Relaxed surfaces of NaO2H4Cl (P21/c)

Miller indices refer to the conventional cell with roughly a = 6.3 Å, b = 10.1 Å, c = 6.5 Å, beta = 114.4°. A slab's termination, or an adsorbate's site, needn't be the most stable one. Unless it was free, the lattice is the bulk crystal's, which may come from another functional.

A (10-2) slab (16 Cl, 64 H, 16 Na and 32 O atoms), relaxed in r2SCAN+rVV10:
128
Lattice="10.0032 0 0 0 11.4189 0 0 0 27.8527" pbc="T T F"
H 0.633 3.905 7.571
H 4.368 9.614 7.571
O 6.856 4.049 8.129
O 8.148 9.759 8.129
H 5.888 4.071 8.229
H 9.117 9.78 8.229
O 0.153 4.224 8.342
O 4.848 9.934 8.342
H 7.14 3.194 8.483
H 7.864 8.904 8.483
H 9.776 3.411 8.736
Cl 3.713 3.9 8.729
H 5.229 9.12 8.736
Cl 1.288 9.61 8.729
Na 8.276 5.677 8.828
Na 6.729 11.386 8.828
H 4.645 2.168 9.427
H 0.356 7.877 9.427
Cl 8.677 1.754 9.571
Na 1.749 5.509 9.586
Cl 6.328 7.464 9.571
Na 3.253 11.218 9.586
O 5.043 1.327 9.747
O 9.962 7.036 9.747
H 0.837 1.334 10.17
H 4.165 7.043 10.17
O 1.741 1.305 10.533
O 3.26 7.014 10.533
H 4.589 4.403 10.636
H 0.413 10.113 10.636
H 5.354 1.521 10.652
H 1.958 2.237 10.69
H 9.65 7.231 10.652
H 3.043 7.946 10.69
H 8.149 3.701 10.773
H 6.855 9.411 10.773
O 8.31 4.638 10.983
O 6.695 10.347 10.983
H 9.206 4.634 11.37
H 5.799 10.344 11.37
O 4.938 4.618 11.526
O 0.064 10.328 11.526
Na 8.276 0.365 11.948
H 5.239 3.769 11.897
Na 6.729 6.074 11.948
H 9.766 9.478 11.897
Cl 1.294 4.268 11.951
Cl 3.708 9.977 11.951
Na 1.625 0.211 12.713
Cl 6.134 1.947 12.708
H 0.205 2.527 12.698
Na 3.377 5.921 12.713
Cl 8.871 7.657 12.708
H 4.797 8.236 12.698
O 9.85 1.694 13.055
O 5.155 7.404 13.055
H 4.072 1.683 13.397
H 0.93 7.393 13.397
O 3.168 1.655 13.77
O 1.834 7.365 13.77
H 9.523 1.905 13.95
H 7.018 4.011 13.871
H 0.48 4.689 13.903
H 5.482 7.615 13.95
H 7.987 9.72 13.871
H 4.521 10.399 13.903
H 2.985 2.584 13.982
H 2.016 8.293 13.982
O 6.835 4.939 14.082
O 8.17 10.648 14.082
H 5.932 4.911 14.455
H 9.073 10.621 14.455
O 0.153 4.9 14.798
O 4.848 10.61 14.798
Na 6.626 0.673 15.139
Cl 3.869 4.647 15.144
Na 8.379 6.383 15.139
Cl 1.132 10.356 15.144
H 9.798 4.067 15.155
H 5.206 9.777 15.155
Na 3.274 0.52 15.905
Cl 8.709 2.327 15.901
Na 1.727 6.229 15.905
Cl 6.295 8.036 15.901
H 4.764 2.826 15.955
H 0.238 8.535 15.955
O 5.066 1.976 16.327
O 9.939 7.686 16.327
H 0.797 1.96 16.483
H 4.204 7.669 16.483
O 1.693 1.957 16.87
O 3.308 7.666 16.87
H 1.854 2.893 17.08
H 3.148 8.603 17.08
H 5.414 2.191 17.217
H 8.045 4.357 17.163
H 4.649 5.073 17.201
H 9.591 7.901 17.217
H 6.96 10.067 17.163
H 0.353 10.783 17.201
O 8.262 5.29 17.32
O 6.743 10.999 17.32
H 9.167 5.261 17.683
H 5.838 10.97 17.683
O 4.96 5.268 18.105
O 0.042 10.977 18.105
Na 8.254 1.085 18.266
Cl 1.326 4.84 18.282
Na 6.75 6.795 18.266
Cl 3.675 10.55 18.282
H 5.358 4.426 18.426
H 9.647 10.136 18.426
Na 1.727 0.918 19.025
Na 3.275 6.627 19.025
Cl 6.29 2.694 19.124
H 0.227 3.183 19.116
Cl 8.715 8.404 19.124
H 4.774 8.893 19.116
H 2.863 3.4 19.37
H 2.139 9.109 19.37
O 9.85 2.37 19.511
O 5.155 8.08 19.511
H 4.115 2.523 19.623
H 0.886 8.233 19.623
O 3.147 2.545 19.724
O 1.855 8.255 19.724
H 9.37 2.689 20.282
H 5.635 8.399 20.282

A (10-2) slab (16 Cl, 64 H, 16 Na and 32 O atoms), relaxed in r2SCAN+rVV10:
128
Lattice="10.0032 0 0 0 11.4189 0 0 0 27.5812" pbc="T T F"
H 0.335 4.463 7.245
H 4.666 10.173 7.245
O 6.21 5.519 7.58
O 8.795 11.228 7.58
H 5.535 4.836 7.713
H 9.469 10.545 7.713
H 9.218 0.595 7.961
H 5.787 6.304 7.961
O 9.974 4.764 8.083
O 5.031 10.473 8.083
H 9.677 3.935 8.527
H 5.328 9.645 8.527
Na 6.87 0.425 8.7
Cl 3.512 4.131 8.682
Na 8.135 6.134 8.7
Cl 1.49 9.841 8.682
H 4.779 2.568 9.321
H 0.222 8.278 9.321
Na 3.39 0.194 9.403
Na 1.612 5.903 9.403
Cl 8.849 2.282 9.48
Cl 6.155 7.992 9.48
O 5.18 1.737 9.65
O 9.824 7.447 9.65
H 0.967 1.869 10.033
H 4.035 7.578 10.033
H 2.297 2.63 10.091
H 2.705 8.339 10.091
O 1.902 1.763 10.29
O 3.099 7.473 10.29
H 4.421 4.847 10.546
H 0.581 10.557 10.546
H 5.476 1.946 10.557
H 9.529 7.656 10.557
H 7.891 4.2 10.753
O 8.102 5.142 10.837
H 7.114 9.909 10.753
O 6.903 10.852 10.837
H 9.01 5.136 11.205
H 5.995 10.846 11.205
O 4.782 5.121 11.413
O 0.219 10.831 11.413
Na 8.428 0.911 11.846
H 5.147 4.305 11.799
Cl 1.07 4.911 11.822
Na 6.577 6.62 11.846
H 9.858 10.014 11.799
Cl 3.932 10.621 11.822
Na 1.815 0.794 12.529
H 0.312 3.058 12.537
Na 3.187 6.503 12.529
H 4.689 8.768 12.537
Cl 6.284 2.548 12.56
Cl 8.721 8.258 12.56
O 0.02 2.206 12.914
O 4.982 7.915 12.914
H 4.208 2.294 13.25
H 0.794 8.003 13.25
O 3.303 2.265 13.616
O 1.699 7.975 13.616
H 9.731 2.409 13.823
H 3.104 3.193 13.82
H 6.899 4.581 13.761
H 0.272 5.365 13.759
H 5.274 8.118 13.823
H 1.897 8.902 13.82
H 8.106 10.291 13.761
H 4.729 11.075 13.759
O 6.7 5.509 13.965
O 8.304 11.219 13.965
H 5.795 5.481 14.332
H 9.21 11.19 14.332
O 9.983 5.569 14.668
O 5.021 11.278 14.668
H 9.691 4.716 15.044
Cl 3.719 5.226 15.021
H 5.314 10.425 15.044
Cl 1.282 10.935 15.021
Na 6.816 1.271 15.052
Na 8.188 6.98 15.052
Na 3.426 1.154 15.735
Na 1.576 6.864 15.735
Cl 8.934 2.863 15.759
H 4.856 3.47 15.782
Cl 6.071 8.572 15.759
H 0.146 9.179 15.782
O 5.221 2.653 16.169
O 9.784 8.362 16.169
H 0.993 2.638 16.377
H 4.009 8.348 16.377
O 1.901 2.632 16.744
O 3.1 8.341 16.744
H 2.112 3.575 16.829
H 2.889 9.284 16.829
H 0.474 0.119 17.024
H 5.582 2.927 17.035
H 4.527 5.828 17.024
H 9.422 8.636 17.035
O 6.904 0.302 17.291
O 8.101 6.011 17.291
H 5.968 0.196 17.548
H 7.706 5.145 17.49
H 9.037 5.905 17.548
H 7.299 10.854 17.49
O 0.179 0.327 17.931
O 4.823 6.037 17.931
Cl 1.154 5.492 18.101
Cl 3.848 11.201 18.101
Na 8.391 1.871 18.178
Na 6.614 7.581 18.178
H 5.224 5.206 18.261
H 9.781 10.915 18.261
Na 1.868 1.64 18.881
Cl 6.491 3.643 18.899
Na 3.133 7.35 18.881
Cl 8.513 9.353 18.899
H 0.326 3.839 19.055
H 4.675 9.548 19.055
O 0.029 3.01 19.498
O 4.972 8.72 19.498
H 4.217 1.47 19.62
H 0.785 7.179 19.62
H 4.468 2.938 19.868
H 0.534 8.648 19.868
O 3.793 2.255 20.001
O 1.208 7.965 20.001
H 9.668 3.311 20.336
H 5.337 9.021 20.336

A (021) slab (12 Cl, 48 H, 12 Na and 24 O atoms), relaxed in r2SCAN+rVV10:
96
Lattice="6.2984 0 0 0.7378 15.3681 0 0 0 26.5223" pbc="T T F"
H 1.795 1.878 7.369
O 3.847 13.74 7.51
H 1.548 11.627 7.791
H 4.084 12.879 7.901
H 4.511 14.332 7.897
O 1.64 1.446 8.215
O 0.674 4.351 8.271
H 0.353 5.251 8.451
O 1.193 12.225 8.456
Na 1.866 14.491 8.45
H 1.588 4.34 8.598
H 6.584 11.896 8.637
H 2.269 1.908 8.809
Na 5.913 2.52 9.117
Cl 4.667 11.19 9.272
Cl 6.214 7.267 9.396
Cl 3.479 3.58 9.63
Cl 5.8 15.285 9.559
Na 3.951 8.634 9.948
H 3.075 5.742 10.128
H 1.093 9.076 10.088
H 1.878 6.729 10.177
H 3.85 14.385 10.309
O 2.81 6.621 10.456
O 2.925 14.132 10.472
O 1.771 9.559 10.598
Na 2.324 11.843 10.581
H 6.376 13.602 10.98
H 5.854 12.175 11.112
H 5.607 6.171 11.177
O 0.405 2.644 11.284
H 2.659 14.582 11.298
H 4.358 0.817 11.466
H 1.125 3.253 11.514
H 1.618 9.231 11.506
O 6.542 12.769 11.459
H 0.619 1.834 11.786
O 5.38 5.775 12.045
Na 4.631 3.542 12.154
O 4.379 8.805 12.226
O 4.106 1.229 12.311
H 3.185 0.957 12.477
H 5.295 8.688 12.541
H 6.062 6.137 12.633
H 4.071 9.665 12.567
Na 3.316 6.787 12.786
Cl 1.219 0.148 13.089
Cl 3.286 11.627 13.162
Cl 2.3 4.281 13.434
Cl 0.97 8.169 13.36
Na 0.94 13.009 13.736
H 4.492 13.659 13.89
H 0.333 3.472 14.045
H 6.483 10.132 13.956
H 5.26 11.109 13.981
O 5.711 3.2 14.212
O 6.175 10.992 14.297
Na 5.186 0.887 14.368
O 5.174 14.021 14.477
H 2.899 2.595 14.736
H 2.393 1.176 15.009
H 2.638 10.565 15.017
H 5.459 3.611 15.057
O 4.012 7.027 15.064
O 3.113 1.785 15.239
H 1.597 5.215 15.224
H 4.947 13.626 15.346
H 4.701 7.622 15.41
H 4.178 6.195 15.542
Na 1.932 7.953 15.942
O 2.485 10.238 15.924
O 1.331 5.664 16.051
O 1.446 13.176 16.066
H 0.406 5.412 16.213
H 2.378 13.067 16.346
H 3.163 10.721 16.434
H 1.181 14.055 16.394
Na 6.604 11.163 16.574
Cl 6.337 0.849 16.892
Cl 4.754 4.512 16.964
Cl 4.34 12.53 17.126
Cl 5.887 8.607 17.25
Na 3.903 1.909 17.405
H 1.249 2.521 17.713
H 1.93 0.088 17.924
H 3.971 7.901 17.886
Na 2.39 5.306 18.072
O 3.062 7.572 18.066
H 3.903 14.545 18.071
O 2.844 0.078 18.251
O 1.878 2.983 18.307
H 6.043 5.465 18.625
H 6.471 6.918 18.621
H 2.708 8.169 18.732
O 0.409 6.057 19.012
H 1.723 2.55 19.153

A (110) slab (12 Cl, 48 H, 12 Na and 24 O atoms), relaxed in r2SCAN+rVV10:
96
Lattice="6.4621 0 0 2.7098 11.5061 0 0 0 28.758" pbc="T T F"
H 2.656 0.873 7.373
Cl 8.595 10.981 7.583
H 4.382 5.841 7.799
Cl 6.321 4.863 7.884
H 1.412 0.162 7.956
O 3.561 6.339 7.97
Na 2.881 8.46 8.043
O 2.359 0.36 8.132
H 6.928 6.93 8.443
H 5.239 2.906 8.613
H 5.37 1.363 8.675
Na 6.357 9.961 8.692
H 3.249 6.015 8.828
O 7.234 7.761 8.863
O 5.02 2.133 9.164
H 1.248 3.76 9.172
H 7.532 7.458 9.739
O 4.32 9.242 9.668
H 5.757 5.12 9.908
O 1.667 3.396 9.978
H 3.967 10.028 10.133
Na 2.939 1.468 10.201
H 2.028 4.191 10.414
H 4.636 8.674 10.392
O 6.862 10.987 10.697
O 5.52 5.034 10.857
H 4.606 5.366 10.922
H 7.789 11.193 10.922
Cl 2.579 6.237 11.073
Na 6.134 2.758 11.203
Cl 0.699 0.196 11.427
H 6.548 10.363 11.376
Cl 5.876 8.448 12.378
H 2.678 9.945 12.556
Cl 3.828 2.439 12.702
Na 6.805 5.838 12.652
H 7.924 9.033 12.905
H 1.8 3.234 12.965
O 0.887 3.571 13.035
O 2.371 9.26 13.178
H 4.438 4.449 13.44
Na 3.583 7.253 13.455
H 4.615 11.443 13.484
H 5.265 10.085 13.736
O 4.778 5.264 13.857
H 5.105 0.932 14.042
H 7.077 3.433 13.96
O 4.917 10.867 14.206
O 1.546 6.526 14.552
H 5.11 4.956 14.716
H 3.137 2.454 14.798
O 5.436 0.623 14.901
H 7.659 7.308 15.022
H 5.777 1.439 15.318
H 1.847 5.95 15.274
Na 2.879 10.14 15.303
O 4.091 8.133 15.58
O 2.865 2.316 15.723
H 1.952 2.653 15.793
H 5 8.36 15.853
Na 3.41 0.05 16.106
Cl 6.386 3.448 16.056
H 3.784 7.448 16.202
Cl 7.048 8.945 16.38
Cl 3.053 5.691 17.331
H 6.376 7.03 17.382
Na 4.081 3.129 17.555
Cl 3.883 11.156 17.685
H 5.608 0.521 17.836
H 5.135 6.201 17.836
O 4.694 0.853 17.901
O 6.062 6.406 18.061
H 1.724 1.696 18.344
H 8.288 8.719 18.366
Na 7.275 4.419 18.557
H 2.495 7.365 18.625
H 4.457 0.767 18.85
O 2.085 2.491 18.78
H 5.392 9.935 19.018
O 2.142 8.151 19.09
H 2.505 2.128 19.586
O 5.195 3.754 19.594
O 5.69 9.632 19.895
H 3.213 11.378 19.93
H 4.975 2.981 20.145
H 4.845 4.524 20.083
Na 6.567 7.432 20.066
H 5.996 10.464 20.315
O 1.394 5.527 20.626
Na 3.581 8.934 20.715
H 2.34 5.725 20.802
O 2.901 11.055 20.788
Cl 3.893 1.024 20.874
H 5.832 0.046 20.959
Cl 4.33 6.412 21.175
H 7.558 5.014 21.385

A (100) slab (8 Cl, 32 H, 8 Na and 16 O atoms), relaxed in r2SCAN+rVV10:
64
Lattice="6.4621 0 0 0 10.0032 0 0 0 24.9056" pbc="T T F"
H 5.916 5.505 7.403
H 2.685 9.5 7.403
H 4.679 2.086 7.505
H 1.448 2.915 7.505
Cl 2.525 6.128 8.034
Cl 5.756 8.877 8.034
H 4.563 5.476 8.14
H 1.332 9.529 8.14
O 5.5 5.185 8.211
O 2.269 9.819 8.211
H 5.231 0.876 8.294
H 2 4.126 8.294
O 4.906 1.804 8.395
O 1.675 3.198 8.395
Na 0.303 6.788 9.565
Na 3.534 8.217 9.565
Na 2.862 1.623 9.691
Na 6.093 3.379 9.691
O 4.082 0.07 10.931
O 0.851 4.932 10.931
O 4.766 6.775 10.923
O 1.535 8.23 10.923
H 5.007 0.368 11.008
H 1.776 4.634 11.008
H 4.425 5.861 10.952
H 1.194 9.144 10.952
Cl 0.576 1.23 11.21
Cl 3.807 3.771 11.21
H 0.591 5.236 11.819
H 5.085 6.929 11.827
H 1.854 8.076 11.827
H 3.822 9.769 11.819
H 6.393 0.234 13.086
H 1.899 1.928 13.079
H 5.13 3.074 13.079
H 3.161 4.768 13.086
Cl 6.407 6.232 13.696
Cl 3.176 8.773 13.696
H 1.976 5.369 13.898
H 5.207 9.635 13.898
H 2.559 0.859 13.954
O 2.217 1.774 13.983
O 5.448 3.228 13.983
H 5.79 4.143 13.954
O 2.901 5.071 13.974
O 6.132 9.933 13.974
Na 4.122 6.625 15.215
Na 0.891 8.38 15.215
Na 0.218 1.786 15.341
Na 3.449 3.215 15.341
O 2.077 6.805 16.511
O 5.308 8.2 16.511
H 1.753 5.877 16.612
H 4.984 9.128 16.612
O 1.483 0.184 16.694
O 4.714 4.818 16.694
H 2.42 0.474 16.765
H 5.651 4.528 16.765
Cl 4.458 1.126 16.871
Cl 1.227 3.875 16.871
H 2.305 7.088 17.401
H 5.536 7.917 17.401
H 1.067 0.503 17.502
H 4.298 4.499 17.502

A (011) slab (12 Cl, 48 H, 12 Na and 24 O atoms), relaxed in r2SCAN+rVV10:
96
Lattice="6.2984 0 0 -2.7803 11.5798 0 0 0 29.2067" pbc="T T F"
H -0.393 3.248 7.546
H -1.964 9.259 7.465
Cl 2.637 4.562 7.672
O 0.336 11.315 7.902
H 0.606 10.386 8.019
H 4.598 3.888 8.073
O -0.758 3.712 8.305
O 3.989 9.576 8.305
H 3.758 0.212 8.449
H 3.081 9.208 8.367
Na 0.419 5.768 8.606
Cl 1.164 8.348 8.766
H 3.834 6.072 8.866
Na 1.145 0.137 9.045
H 2.078 2.985 8.963
O 4.514 6.374 9.5
O 1.8 2.31 9.625
Na -1.186 8.535 10.19
H 2.442 2.439 10.341
H 4.365 5.776 10.256
Cl 5.071 0.467 10.397
Na -0.275 3.045 10.591
O 0.814 5.107 10.789
H 2.358 8.631 10.801
H 0.33 11 10.786
O -0.596 10.712 10.862
H 1.734 4.886 11.029
H 2.869 10.027 11.135
O 3.046 9.085 11.318
H 0.529 5.812 11.4
Cl 3.699 4.132 11.629
H -0.859 10.872 11.789
H 4.368 0.721 12.463
Cl -0.186 7.493 12.573
O 0.432 2.517 12.804
H 2.993 5.782 12.878
H 0.622 1.584 13.023
H 1.786 6.703 13.23
H 1.116 3.003 13.293
H 3.168 0.561 13.446
O 4.087 0.879 13.383
O 2.702 6.49 13.482
Na 3.749 8.596 13.515
Cl -1.561 11.173 13.81
H -0.764 5.864 13.944
H 1.003 9.098 13.89
Na 4.679 3.076 13.978
O 1.684 9.3 14.552
O -0.946 5.219 14.654
Na 2.357 11.442 15.229
H -0.265 5.421 15.317
H 1.501 8.655 15.263
Cl 2.299 3.346 15.397
Na 3.287 5.922 15.692
O 4.334 8.028 15.725
O 5.729 2.06 15.823
H 0.35 2.378 15.761
H -0.378 11.515 15.914
H -1.048 7.816 15.976
H 2.896 1.354 16.184
H 4.043 8.737 16.329
O 3.086 0.422 16.403
Cl 0.924 7.025 16.634
H 5.449 2.218 16.743
H 1.597 3.647 17.418
Cl 3.337 10.387 17.578
H 0.209 8.707 17.806
O 3.99 5.433 17.889
H 4.167 4.491 18.071
H -0.996 9.633 18.178
O 1.334 3.806 18.345
H 0.408 3.518 18.421
H 4.678 5.888 18.406
O -0.077 9.411 18.418
Na 1.012 11.473 18.616
Cl 4.745 2.472 18.81
H 1.076 0.5 18.866
Na 1.924 5.984 19.017
H 2.671 8.743 18.95
O 1.718 0.628 19.582
O 2.522 8.144 19.707
Na 2.374 2.802 20.162
H -1.34 11.533 20.244
H 3.202 8.446 20.34
Cl -0.426 6.17 20.441
Na 0.319 8.75 20.601
H -0.24 2.726 20.757
H 3.955 5.31 20.84
O 3.047 4.942 20.902
O 1.496 10.806 20.902
H 2.438 10.631 21.133
H 0.132 4.132 21.188
O 0.401 3.204 21.305
Cl -1.899 9.956 21.534
H 2.702 5.259 21.742
H 1.131 11.27 21.661

A (010) slab (8 Cl, 32 H, 8 Na and 16 O atoms), relaxed in r2SCAN+rVV10:
64
Lattice="6.2984 0 0 -2.7803 5.8334 0 0 0 33.7158" pbc="T T F"
O 4.563 0.732 7.447
H 3.859 0.069 7.551
Na -2.483 5.512 7.792
H 4.418 1.323 8.202
Cl -0.207 4.156 8.198
H 0.531 2.259 8.928
O 0.846 1.381 9.219
H 1.76 4.349 9.242
O 2.694 4.444 9.502
H 1.755 1.508 9.553
H 2.979 3.569 9.832
H -0.749 4.59 10.266
Cl 3.695 1.672 10.545
Na 6.049 0.31 11.053
O -0.962 4.892 11.172
H -0.289 5.571 11.341
H 1.094 2.652 12.42
O 0.421 1.968 12.573
Na 4.636 3.208 12.658
Cl 2.275 4.602 13.145
H 0.614 1.666 13.482
H 4.365 0.691 13.937
H 0.314 4.418 14.147
O 4.077 1.567 14.252
O -0.601 4.3 14.463
H 3.161 1.451 14.567
H -0.891 5.176 14.776
H 2.869 4.205 15.237
Cl 1.208 1.27 15.572
Na -1.159 2.655 16.051
O 3.067 3.911 16.147
H 2.389 3.236 16.314
H 3.779 0.32 17.401
O 4.457 0.994 17.569
Na -2.549 5.572 17.664
Cl -0.182 4.187 18.144
H 4.259 1.289 18.479
H 0.499 2.26 18.94
H 1.771 4.368 19.149
O 0.789 1.383 19.253
O 2.686 4.484 19.464
H 1.704 1.501 19.569
H 2.975 3.607 19.779
H -0.776 4.583 20.234
Cl 3.665 1.685 20.571
Na 6.026 0.291 21.058
O -0.969 4.885 21.143
H -0.296 5.569 21.295
H 1.102 2.654 22.374
O 0.428 1.975 22.544
Na 4.659 3.227 22.663
Cl 2.305 4.588 23.17
H 0.641 1.673 23.45
H 4.369 0.653 23.884
O 4.084 1.527 24.214
H 0.365 4.424 24.163
H 3.15 1.432 24.474
O -0.544 4.298 24.497
H -0.859 5.176 24.787
Cl 1.183 1.24 25.518
H 3.028 4.24 25.513
Na -1.093 2.595 25.924
H 2.469 2.985 26.165
O 3.173 3.649 26.268

A (10-1) slab (8 Cl, 32 H, 8 Na and 16 O atoms), relaxed in r2SCAN+rVV10:
64
Lattice="6.8122 0 0 0 10.0032 0 0 0 24.3336" pbc="T T F"
H 4.716 5.613 7.326
Cl 5.174 8.653 7.744
H 2.972 8.376 7.846
H 1.749 9.302 7.835
O 1.998 8.369 7.91
H 2.051 3.936 8.008
Na 0.345 6.843 7.968
O 5.239 5.254 8.051
O 1.64 4.797 8.18
H 5.121 0.775 8.353
H 3.949 1.747 8.542
Cl 1.733 1.566 8.562
Na 6.481 3.345 8.58
O 4.908 1.667 8.703
H 4.735 5.541 8.843
H 2.146 5.146 8.942
H 2.866 0.077 10.023
H 0.447 0.478 10.098
O 0.195 6.762 10.33
Na 5.181 8.274 10.421
Cl 3.417 6.077 10.451
H 1.103 6.968 10.601
H 0.045 5.858 10.667
O 6.672 0.103 10.779
O 3.442 9.823 10.761
Na 4.894 1.601 11.156
H 2.251 2.911 11.195
H 3.291 4.034 11.166
Cl 6.668 3.753 11.26
O 3.145 3.128 11.502
H 2.85 9.501 11.467
H 0.442 9.773 11.485
H 1.031 4.772 12.848
O 5.141 8.129 12.831
H 5.435 4.499 12.867
H 6.034 7.912 13.139
Cl 1.617 8.755 13.073
Na 3.391 6.603 13.177
H 4.994 9.036 13.168
O 4.843 4.821 13.572
O 1.613 5.104 13.554
H 1.428 0.857 13.667
H 0.37 1.966 13.733
Cl 4.869 1.075 13.883
Na 3.104 3.273 13.913
O 1.278 1.761 14.004
H 1.027 5.479 14.236
H 5.419 5.078 14.311
H 6.139 0.144 15.391
H 3.55 0.54 15.49
O 3.377 6.669 15.631
Cl 6.552 6.567 15.772
H 4.336 6.749 15.792
Na 1.804 8.346 15.754
H 3.164 5.777 15.98
O 6.646 9.798 16.153
O 3.046 0.253 16.283
H 6.234 8.937 16.326
Na 1.128 1.842 16.366
O 6.287 3.367 16.424
H 5.314 3.375 16.487
H 6.536 4.301 16.498
Cl 3.112 3.651 16.589
H 3.57 0.611 17.008

A (031) slab (16 Cl, 64 H, 16 Na and 32 O atoms), relaxed in r2SCAN+rVV10:
128
Lattice="6.2984 0 0 -2.0425 20.1575 0 0 0 26.1251" pbc="T T F"
H 1.772 1.222 7.269
O 0.689 3.729 7.74
H 0.346 4.639 7.762
Cl 4.465 10.833 7.76
H 4.291 13.152 7.937
H 1.6 3.795 8.069
O 1.178 17.855 8.073
O 1.663 0.91 8.174
Cl -0.182 6.742 8.414
O 4.382 14.03 8.35
H 1.876 18.446 8.399
H 1.364 17.021 8.536
H -1.377 15.896 8.618
H 2.295 1.473 8.671
Na 3.89 8.279 8.665
H 0.985 8.545 8.8
Na 2.122 11.308 8.805
Na -0.805 18.824 8.787
Na 5.928 2.094 8.926
H 3.594 14.157 8.902
H -0.44 11.821 9.096
H -0.185 13.306 9.055
Cl 3.491 3.227 9.245
O 1.637 9.139 9.224
O -1.552 16.659 9.191
H 1.83 6.377 9.251
H 3.057 5.439 9.376
O 0.238 12.485 9.356
O 2.761 6.351 9.547
H 3.837 16.484 9.5
Cl 3.103 19.744 9.839
H 1.496 8.962 10.175
Cl 1.965 15.478 10.192
H 5.546 6.05 10.365
H 1.132 19.048 10.682
O 4.329 8.81 10.9
O 0.212 18.799 10.876
O 0.391 2.627 11.042
H 4.054 9.735 11.038
H 1.099 3.277 11.175
H 5.24 8.74 11.24
O 5.317 5.82 11.292
Cl 3.292 11.78 11.268
Na -0.384 16.553 11.321
H 4.41 0.822 11.546
Na 0.982 13.221 11.477
H 4.517 13.848 11.452
H 3.633 18.309 11.482
H -0.077 19.374 11.612
H 0.62 1.91 11.665
Na 4.6 3.632 11.746
H -0.292 6.267 11.807
Na 3.253 6.943 11.824
O -1.094 14.373 11.894
H 3.145 16.929 11.931
O 3.841 17.583 12.099
Cl 0.894 8.383 12.211
H -0.999 11.43 12.162
O 4.136 1.379 12.295
H 0.204 10.449 12.329
H 3.216 1.128 12.497
O -0.082 11.369 12.484
H -1.268 14.208 12.841
Cl 2.269 4.597 12.905
Cl 1.249 0.468 13.22
H 2.743 11.014 13.284
H 0.302 3.936 13.628
O 1.558 13.853 13.641
O 5.68 3.685 13.83
H 1.272 14.773 13.796
Cl 0.582 16.839 13.914
O 3.933 7.639 14.026
H 2.475 13.791 13.963
H 4.629 8.293 14.194
O 2.57 10.849 14.231
Na -1.778 18.279 14.301
H 1.767 18.955 14.318
Na 5.216 1.433 14.379
H 2.898 3.154 14.46
H 1.553 5.848 14.513
H 5.407 4.242 14.579
H 4.141 6.913 14.644
Na 0.493 12 14.648
H 3.257 11.374 14.673
Na 1.86 8.669 14.804
O 2.457 19.402 14.833
Cl 4.482 13.441 14.858
H 2.534 16.482 14.886
H 2.419 1.788 14.95
O 3.127 2.437 15.083
H 3.72 15.487 15.088
O 1.264 6.423 15.249
O 3.445 16.412 15.225
H 0.344 6.173 15.443
H 2.228 19.172 15.76
Cl -0.489 9.744 15.933
H -0.02 16.26 15.95
Cl 4.671 5.478 16.286
H 3.937 8.738 16.625
O -1.285 18.871 16.578
H -1.582 19.783 16.75
O 1.238 12.737 16.769
Cl 0.027 1.838 16.881
O 3.028 8.563 16.934
O -0.161 16.083 16.901
H -0.355 18.845 16.874
H 1.916 13.401 17.029
H 1.66 11.916 17.071
Na 3.889 2.971 17.199
H 4.18 11.065 17.223
Na 2.28 6.397 17.338
Na -0.646 13.914 17.32
H 0.49 16.677 17.325
H 1.223 3.592 17.454
H 2.852 9.326 17.507
Na 3.884 16.943 17.46
H 0.112 8.201 17.59
H -0.4 6.776 17.727
Cl 1.657 18.48 17.711
O 3.392 11.192 17.775
O 1.855 4.154 17.952
H 1.918 1.269 18.056
O 0.297 7.367 18.052
H 3.483 12.07 18.188
H 3.172 0.426 18.363
O 2.829 1.335 18.385
Cl 3.309 14.389 18.365
H 1.747 3.842 18.856
